Relaxed structures: amorphous Sr47Zr38Hf15 oxide

A learned potential made each cell by melting and quenching, and DFT then relaxed it at 0 K.

A cell of the glass, with its volume free (Hf6O61Sr19Zr15), relaxed in r2SCAN+rVV10:
101
Lattice="11.7176 0 0 0 11.7176 0 0 0 11.7176" pbc="T T T"
O 1.711 8.226 0.027
Sr 2.1 10.615 0.079
O 11.178 10.886 0.267
Zr 2.743 6.749 0.846
Sr 5.759 8.848 0.818
O 9.235 5.963 0.999
O 7.92 3.242 1.09
O 4.357 10.882 1.147
O 4.998 2.013 1.201
Sr 11.273 8.128 1.214
Zr 5.849 3.86 1.427
Zr 9.852 3.965 1.491
O 3.958 4.842 1.45
O 2.051 0.852 1.665
Sr 1.915 3.28 1.684
O 6.657 5.875 1.682
O 7.228 11.274 1.911
O 3.968 7.978 2.076
O 7.776 8.384 2.244
O 1.077 9.768 2.345
Zr 3.864 0.595 2.357
Sr 11.44 0.079 2.494
O 10.018 2.142 2.486
O 11.594 4.286 2.649
O 1.663 6.993 2.564
Hf 8.405 6.521 2.93
Sr 7.774 1.611 3.168
Zr 2.478 8.883 3.311
Hf 7.782 10.051 3.271
O 6.159 3.583 3.454
O 9.084 4.584 3.464
Sr 4.887 6.201 3.571
O 10.099 7.41 3.567
O 3.125 2.377 3.77
O 9.505 10.689 3.928
O 3.22 10.891 3.918
O 5.385 0.795 3.984
Zr 10.638 3.111 4.211
Sr 0.339 6.162 4.225
O 0.357 1.723 4.315
O 7.167 6.425 4.498
O 6.381 9.972 4.728
Hf 4.909 2.72 4.762
O 1.252 8.45 4.905
O 3.985 8.209 5.071
O 9.201 2.305 5.299
Zr 4.714 11.045 5.304
Zr 2.018 1.694 5.405
O 4.434 4.593 5.43
Sr 10.498 8.994 5.387
Sr 7.809 4.346 5.533
O 11.071 4.497 5.801
O 3.932 1.28 6.147
O 6.386 2.546 6.098
Sr 6.462 7.935 6.176
O 2.085 3.325 6.507
Zr 2.553 8.178 6.481
O 2.058 6.128 6.584
O 0.912 0.622 6.807
O 3.075 10.332 6.778
O 8.729 8.516 6.972
O 5.698 11.396 7.134
Sr 10.245 1.522 7.348
Hf 3.736 4.865 7.279
Zr 0.612 4.636 7.372
O 0.65 8.76 7.462
Zr 5.794 1.641 7.796
O 5.026 6.246 7.924
Zr 0.971 10.662 7.884
Sr 7.792 10.492 8.048
O 5.827 9.081 8.162
O 4.563 3.281 8.262
O 7.658 1.536 8.492
O 0.041 3.01 8.516
O 3.264 8.348 8.465
Zr 4.267 10.444 8.616
O 10.784 11.104 8.603
Sr 2.438 1.863 8.757
O 2.269 4.715 8.803
Sr 9.505 7.096 8.803
O 11.481 5.663 8.873
O 4.7 0.639 9.348
O 2.202 11.057 9.336
Hf 5.022 7.667 9.444
Sr 1.378 7.334 9.61
O 8.545 5.22 9.903
Sr 8.341 2.947 10.344
Zr 0.451 4.086 10.361
O 4.683 9.578 10.403
O 8.205 10.85 10.442
O 10.498 8.473 10.461
Zr 10.12 10.399 10.464
Sr 3.891 4.27 10.569
O 6.752 7.475 10.589
O 3.927 6.695 10.823
O 1.855 2.807 10.876
O 6.229 4.337 11.139
Sr 6.079 0.176 11.45
O 10.581 3.425 11.395
Hf 7.525 5.881 11.44
O 1.359 5.433 11.593

A cell of the glass, with its volume free (Hf6O60Sr18Zr15), relaxed in r2SCAN+rVV10:
99
Lattice="11.4204 0 0 0 11.4204 0 0 0 11.4204" pbc="T T T"
O 6.308 8.346 0.07
O 8.712 11.094 0.183
O 0.498 4.007 0.292
O 10.528 9.18 0.342
Hf 3.339 10.996 0.252
Zr 11.031 11.133 0.3
Hf 8.2 9.108 0.382
Zr 10.547 5.446 0.829
O 9.068 7.221 0.793
O 3.571 8.937 0.822
O 3.018 5.422 0.919
O 8.854 4.308 1.18
O 6.05 4.692 1.449
O 5.071 11.398 1.596
O 10.806 1.001 1.782
O 2.391 0.407 1.986
Sr 1.944 7.505 1.952
O 4.005 2.687 2.213
Sr 1.344 2.683 2.285
O 7.855 9.35 2.312
Sr 7.588 0.284 2.425
Zr 4.229 4.774 2.424
O 11.254 6.118 2.51
Sr 5.468 8.845 2.492
Zr 7.659 4.418 2.836
Sr 9.878 8.123 2.985
O 4.342 6.738 3.147
Zr 3.967 0.665 3.17
O 7.393 2.544 3.275
O 0.797 9.078 3.457
O 2.405 4.537 3.67
O 3.438 10.19 4.018
O 7.087 6.034 4.058
Sr 11.276 11.359 4.073
O 9.191 4.504 4.226
O 5.076 4.424 4.354
O 8.867 11.362 4.444
O 5.888 11.305 4.544
O 0.57 2.201 4.629
Sr 0.136 5.191 4.715
O 3.708 1.836 4.928
O 6.053 8.494 5.045
Zr 5.196 6.544 5.082
O 9.551 7.216 5.117
Zr 1.759 8.948 5.206
Sr 6.079 2.346 5.314
Sr 9.298 2.295 5.313
Zr 3.28 3.789 5.283
Zr 8.279 5.668 5.736
O 3.573 7.86 5.666
Zr 4.591 9.778 5.69
Zr 7.554 10.739 5.791
O 0.748 7.281 5.908
O 0.091 9.779 6.04
O 1.762 4.174 6.434
Hf 0.679 2.349 6.625
O 7.866 3.817 6.596
O 4.104 5.34 6.552
O 10.67 3.841 6.708
O 6.531 6.21 6.713
Hf 10.39 8.183 6.667
O 2.813 10.139 6.688
O 7.655 1.035 6.887
O 8.759 9.481 6.881
O 10.766 0.952 6.983
O 5.891 10.287 7.18
Sr 2.177 6.412 7.537
O 9.39 6.402 7.507
O 5.361 2.923 7.616
O 2.018 1.521 7.876
Sr 7.006 8.153 8.024
Sr 0.952 10.732 8.186
Sr 4.351 0.614 8.334
Hf 7.327 2.737 8.328
Zr 5.068 4.933 8.371
Zr 10.217 4.753 8.453
O 11.289 8.349 8.554
Sr 8.882 11.257 8.864
O 0.718 4.852 9.046
O 9.197 3.18 9.105
O 5.429 6.776 9.318
O 3.51 4.438 9.546
O 6.583 4.21 9.55
O 7.089 1.433 9.814
O 8.664 8.711 9.775
O 2.756 7.18 9.869
O 4.198 10.057 9.9
Sr 1.495 2.249 10.035
O 10.777 0.822 10.104
O 9.729 5.849 10.192
Hf 10.433 7.776 10.255
Zr 4.397 8.229 10.519
O 3.618 1.266 10.626
Zr 2.005 5.471 10.613
O 1.474 10.86 10.936
Sr 7.255 5.961 11.054
Sr 9.126 2.234 11.287
O 0.515 6.799 11.336
Sr 5.339 2.631 11.369

A cell of the glass, with its volume free (Hf6O61Sr19Zr15), relaxed in r2SCAN+rVV10:
101
Lattice="11.5102 0 0 0 11.5102 0 0 0 11.5102" pbc="T T T"
Hf 0.946 10.995 0.146
O 10.226 6.966 0.449
O 10.935 4.235 0.622
O 5.268 5.639 0.681
O 2.591 10.049 0.657
O 2.187 3.803 0.828
Zr 9.115 5.084 0.844
O 2.13 6.549 1.13
O 8.494 9.377 1.084
O 5.751 10.819 1.089
O 9.967 1.775 1.436
Sr 6.787 7.485 1.377
O 11.373 9.259 1.357
Sr 3.82 0.475 1.536
Zr 0.337 2.416 1.592
Zr 4.469 4.023 1.599
Zr 7.75 2.103 1.656
O 5.674 2.501 1.853
O 0.905 0.529 2.172
O 8.425 3.891 2.387
Hf 1.648 5.17 2.44
O 4.674 8.179 2.405
O 8.692 6.466 2.455
Zr 10.286 7.693 2.485
Sr 2.124 8.678 2.553
Sr 9.958 11.12 2.635
O 7.723 0.748 3.1
O 3.112 3.639 3.134
O 0.171 6.469 3.129
O 0.515 3.464 3.268
O 5.274 5.163 3.269
Sr 6.101 10.232 3.398
O 2.807 6.147 3.826
O 3.772 11.081 3.844
Hf 4.821 7.093 4.039
O 10.075 8.924 4.025
Sr 7.546 5.175 4.29
Sr 2.205 1.634 4.537
O 6.717 7.827 4.452
O 1.263 9.649 4.707
O 10.534 0.194 4.944
Zr 3.852 4.471 4.928
Sr 10.361 2.716 4.994
O 3.804 8.269 5.244
Sr 6.642 1.484 5.433
O 4.459 2.706 5.444
Sr 0.973 6.593 5.409
Zr 3.012 10.101 5.487
O 8.155 3.334 5.612
Zr 10.929 9.946 5.681
O 5.113 5.775 5.781
O 6.431 10.426 5.828
Zr 7.252 8.676 6.277
O 2.437 4.817 6.433
O 10.979 4.924 6.375
O 2.864 0.38 6.508
O 0.858 2.287 6.57
O 9.147 9.321 6.682
O 0.394 8.258 6.97
O 7.864 6.853 7.532
O 3.025 9.449 7.479
O 0.161 10.853 7.492
Sr 3.948 7.064 7.592
Zr 0.781 4.038 7.698
Sr 8.63 4.289 7.675
O 5.993 1.445 7.774
Sr 4.49 3.298 7.823
O 5.955 8.62 7.855
Zr 1.542 0.822 8.004
Sr 10.154 7.108 8.025
Sr 4.932 10.88 8.134
Sr 9.389 10.909 8.543
O 8.865 1.843 8.607
Hf 1.365 9.093 8.585
O 6.607 3.705 8.925
O 10.833 4.777 9.021
O 3.262 1.542 9.085
O 0.758 2.391 9.11
O 2.304 4.471 9.192
Zr 6.972 7.595 9.314
Zr 7.102 1.716 9.401
O 5.429 6.224 9.406
O 2.409 7.634 9.437
O 6.971 11.125 9.417
O 1.563 10.848 9.676
O 11.342 8.316 9.753
O 8.615 8.841 9.771
Sr 10.26 2.473 10.415
Hf 2.522 2.901 10.387
Zr 6.223 4.778 10.585
Sr 0.794 6.062 10.643
O 6.078 8.707 10.819
O 7.741 6.21 10.887
O 10.515 10.876 10.88
O 4.521 3.353 10.968
Hf 10.069 8.884 11.18
O 7.967 3.65 11.313
Zr 7.145 10.444 11.338
O 7.685 1.011 11.399
O 1.359 1.497 11.432
Sr 3.848 7.821 11.359

A cell of the glass, with its volume free (Hf6O60Sr18Zr15), relaxed in r2SCAN+rVV10:
99
Lattice="11.5122 0 0 0 11.5122 0 0 0 11.5122" pbc="T T T"
O 8.096 7.94 0.081
O 1.34 9.871 0.209
O 4.957 2.629 0.25
Sr 3.215 6.206 0.346
O 11.333 1.061 0.467
O 5.607 5.606 0.675
O 11.127 5.591 0.776
O 5.252 9.282 0.76
Zr 3.349 9.893 0.794
Zr 6.892 2.16 1.048
O 8.503 1.12 1.166
Sr 7.458 10.286 1.168
Sr 2.45 1.716 1.32
Sr 8.337 5.83 1.539
O 2.361 4.38 1.594
Sr 0.516 7.945 1.622
O 10.421 9.814 1.769
O 2.893 8.101 1.91
Hf 0.466 4.334 2.269
O 3.09 11.051 2.465
O 0.672 2.485 2.726
Sr 10.218 1.1 2.777
O 6.869 3.216 2.803
Sr 4.642 4.248 2.76
O 9.944 4.12 2.946
O 7.606 8.069 3.053
Sr 4.903 8.743 3.14
O 10.312 7.113 3.161
O 5.819 11.211 3.202
Zr 9.417 8.919 3.423
O 8.549 10.744 3.46
O 3.572 2.166 3.661
Hf 4.075 0.323 4.147
O 0.844 5.152 4.069
O 8.222 5.633 4.176
O 5.081 6.413 4.321
O 0.125 0.247 4.489
Zr 8.078 3.474 4.504
Zr 10.378 5.548 4.579
Zr 6.916 7.021 4.744
O 3.452 9.83 4.818
Zr 7.127 11.201 4.806
O 8.19 1.481 5.036
Sr 1.383 2.474 5.018
O 0.808 8.462 4.984
Zr 1.422 10.429 5.078
Sr 2.696 6.847 5.221
O 6.618 9.127 5.347
O 9.468 8.865 5.468
O 9.772 3.863 5.625
O 5.423 0.476 5.651
O 6.824 3.967 5.928
O 2.567 0.47 5.971
O 10.641 6.415 6.396
Sr 10.022 0.649 6.671
O 7.407 6.947 6.701
Zr 11.212 8.319 6.734
O 0.444 10.368 6.847
O 7.75 10.928 6.948
Zr 8.004 8.903 7.021
Sr 4.613 9.977 7.046
Sr 6.486 1.949 7.184
O 2.692 5.298 7.184
O 0.476 1.909 7.324
Sr 5.42 5.363 7.347
O 4.188 7.594 7.323
Sr 8.949 5.007 7.768
Zr 1.665 0.425 7.991
O 9.779 9 8.043
O 1.15 7.837 8.147
O 2.738 10.255 8.462
O 5.61 0.125 8.649
Sr 1.549 3.681 8.613
Hf 2.931 6.723 8.587
O 8.489 1.358 8.688
O 7.331 9.143 9.02
O 2.82 1.666 9.065
O 5.331 3.007 9.058
O 6.981 5.38 9.226
Hf 7.509 11.292 9.32
O 9.535 6.615 9.395
O 10.786 4.148 9.521
O 0.385 11.066 9.545
Zr 1.481 9.276 9.643
O 4.337 5.724 9.667
O 1.598 5.771 9.963
Zr 4.651 1.272 10.06
Hf 9.189 8.452 10.057
Zr 11.169 5.903 10.321
O 3.098 8.234 10.32
Zr 5.882 4.415 10.493
Sr 5.856 7.718 10.505
Sr 9.656 2.305 10.625
O 9.141 10.562 10.568
O 11.144 8.312 10.668
O 6.589 0.556 10.97
O 3.545 0.103 11.255
O 7.655 3.594 11.444
Hf 11.034 10.765 11.481

A cell of the glass, with its volume free (Hf6O61Sr19Zr15), relaxed in r2SCAN+rVV10:
101
Lattice="11.5887 0 0 0 11.5887 0 0 0 11.5887" pbc="T T T"
O 10.142 9.936 0.028
Zr 9.084 0.262 0.183
Sr 0.88 10.8 0.305
Zr 9.477 5.172 0.423
Zr 6.321 9.478 0.405
O 11.308 4.327 0.698
O 2.61 1.005 0.849
O 0.267 7.635 0.944
O 7.485 5.26 1.171
O 10.777 0.87 1.278
Zr 10.068 8.522 1.438
O 7.875 8.436 1.532
Sr 1.712 5.761 1.619
O 4.227 6.098 1.717
Zr 3.854 11.234 1.719
Sr 6.572 2.222 1.803
Sr 1.073 2.425 2.043
O 8.286 0.111 2.166
O 9.631 6.557 2.151
O 5.383 9.707 2.208
O 2.386 10.012 2.243
Zr 7.592 6.672 2.586
O 10.688 9.813 2.811
O 4.888 0.796 2.949
Sr 3.765 8.19 3.044
Zr 10.027 0.274 3.243
O 2.981 4.004 3.227
O 6.073 3.818 3.506
Zr 4.717 5.161 3.459
O 0.445 0.838 3.888
O 5.902 6.904 3.918
O 9.725 2.145 4.09
O 0.262 4.089 4.107
O 1.892 6.53 4.134
Sr 6.713 10.747 4.066
O 8.292 5.904 4.296
Sr 10.679 6.24 4.272
Sr 1.026 9.965 4.452
Sr 4.412 2.257 4.843
O 8.142 8.702 4.786
Hf 2.056 4.667 4.993
O 3.44 9.345 5.046
Zr 11.481 2.334 5.117
O 6.784 1.298 5.218
O 9.768 11.092 5.16
Sr 7.935 3.419 5.266
O 4.103 5.022 5.476
O 1.921 2.705 5.587
Hf 7.259 7.059 5.712
O 11.085 8.221 5.868
Zr 9.413 9.422 6.223
O 10.385 5.447 6.528
Sr 3.355 7.308 6.469
O 5.862 10.605 6.464
Zr 3.83 10.535 6.582
O 7.399 5.276 6.662
O 1.744 10.839 6.697
O 4.16 0.926 6.932
O 5.661 3.059 6.927
O 5.643 7.141 6.889
O 1.708 5.396 6.957
Hf 6.327 0.995 7.129
O 11.088 1.869 7.071
Hf 0.039 6.758 7.287
O 8.272 7.974 7.322
Zr 5.58 4.938 7.476
O 8.234 10.803 7.596
Sr 1.92 1.558 7.67
O 8.137 2.049 7.834
Zr 9.626 0.674 7.908
O 10.754 10.358 7.891
O 1.631 7.917 8.004
O 3.878 9.423 8.189
Sr 6.288 9.117 8.316
Hf 1.058 9.931 8.384
Sr 8.904 5.658 8.522
O 4.057 5.688 8.727
O 10.657 7.673 8.749
Hf 2.172 5.089 9.014
O 6.042 1.165 9.186
O 6.638 4.638 9.193
O 0.145 5.438 9.166
O 2.137 3.211 9.493
O 1.701 11.476 9.465
Sr 9.197 9.291 9.553
O 9.969 0.768 9.862
Zr 7.093 2.719 9.93
Sr 11.225 2.983 10.155
Sr 3.879 1.273 10.32
Sr 3.425 8.414 10.263
O 1.031 9.007 10.28
O 9.074 4.084 10.384
Zr 0.204 7.188 10.473
O 2.111 6.262 10.729
O 5.824 8.036 10.737
O 9.731 6.908 11.049
O 7.606 10.571 10.967
O 5.574 3.016 11.222
Sr 5.385 5.486 11.152
O 8.057 1.928 11.545
O 4.585 10.621 11.459

A cell of the glass, with its volume free (Hf6O61Sr19Zr15), relaxed in r2SCAN+rVV10:
101
Lattice="11.5719 0 0 0 11.5719 0 0 0 11.5719" pbc="T T T"
O 3.309 2.784 0.313
O 6.991 9.591 0.323
O 8.796 2.49 0.504
O 0.438 3.267 0.561
Sr 3.227 6.216 0.58
O 10.346 9.37 0.705
Sr 1.11 10.778 0.753
O 4.555 10.473 0.856
Zr 6.536 5.734 0.975
O 6.093 1.234 1.097
Hf 5.118 3.014 1.25
O 8.33 11.425 1.472
O 11.077 0.746 1.584
O 4.849 4.959 1.816
O 11.073 6.231 1.848
Zr 1.989 3.201 1.857
O 1.675 7.987 1.924
Zr 6.303 10.885 1.868
O 5.378 7.817 2.008
Zr 7.985 1.821 2.304
O 6.882 3.519 2.422
O 7.694 6.439 2.413
O 2.052 4.993 2.617
O 3.856 2.445 2.809
Sr 3.473 9.122 2.922
O 1.843 11.228 2.897
Sr 9.618 9.307 3.023
O 9.664 2.467 3.163
Hf 0.864 6.693 3.232
Sr 9.364 4.874 3.259
O 7.114 9.686 3.389
O 4.766 11.185 3.537
Zr 11.174 1.171 3.582
O 1.333 2.246 3.561
Zr 6.687 7.66 3.702
O 7.072 0.724 3.776
Zr 3.085 0.784 3.916
O 11.286 8.059 4.258
Sr 4.893 4.068 4.43
O 10.659 10.963 4.425
O 2.718 7.42 4.533
O 8.562 7.678 4.578
O 11.421 5.502 4.697
O 5.983 6.206 4.989
Hf 6.229 10.828 4.96
O 5.552 8.867 5.328
O 10.647 1.773 5.505
O 3.377 2.223 5.543
Sr 1.554 3.916 5.506
O 2.691 11.224 5.542
Zr 10.137 6.912 5.634
Sr 1.193 9.316 5.711
O 9.001 5.131 5.809
Zr 4.114 7.15 6.001
Zr 9.859 0.022 6.22
O 7.883 11.086 6.246
O 6.259 3.808 6.349
O 3.485 5.334 6.468
O 5.247 0.009 6.646
Hf 7.19 5.474 6.639
Zr 3.442 0.919 7.035
O 11.527 7.544 7.005
Sr 6.83 1.76 7.322
O 2.983 8.116 7.281
O 10.88 10.19 7.278
O 8.876 7.464 7.381
Sr 10.202 3.438 7.482
O 0.882 3.881 7.746
O 5.978 6.752 7.7
Sr 6.76 9.185 7.739
O 10.161 1.035 7.946
O 1.872 0.181 8.192
Sr 1.579 6.116 8.154
O 7.732 4.513 8.545
Zr 10.398 8.409 8.48
O 4.187 2.065 8.562
Sr 4.799 4.696 8.857
Sr 2.849 9.564 9.03
Zr 11.524 11.509 8.974
O 8.723 9.18 9.55
O 7.162 1.67 9.616
Sr 7.847 6.774 9.623
O 5.225 9.809 9.608
Sr 1.989 2.934 9.729
O 10.775 6.866 9.702
O 0.333 9.58 9.662
O 10.032 3.186 9.975
O 2.711 5.255 10.04
Zr 7.928 3.329 10.339
Sr 5.17 0.669 10.397
O 9.942 0.153 10.471
O 0.776 0.961 10.57
O 5.777 6.862 11.014
O 3.129 8.435 11.1
O 5.999 3.851 11.161
Hf 5.1 8.812 11.343
Zr 8.897 10.259 11.34
Sr 10.605 5.102 11.354
O 8.221 5.257 11.42
Hf 10.645 1.81 11.477
Sr 0.435 7.886 11.516
